Relaxed structures from a DFT study of gaseous GaHF2; name: difluorohydridogallium

They can include metastable forms and fragments. An ion may have rearranged or come apart. Learned potentials proposed many of the starting structures.

The cation of GaHF2 (2 F, 1 Ga and 1 H atoms, charge +1, doublet), relaxed in ωB97X-D3(BJ):
4
pbc="F F F"
Ga 0.02 -1.127 0.637
H 0.157 0.935 -1.163
F 0.295 0.005 -1.103
F -0.472 0.186 1.629

The anion of GaHF2 (2 F, 1 Ga and 1 H atoms, charge -1, doublet), relaxed in ωB97X-D3(BJ):
4
pbc="F F F"
Ga -0.317 -0.205 -0.332
H 1.149 -0.722 -0.816
F -0.283 1.636 -0.276
F -0.549 -0.71 1.424
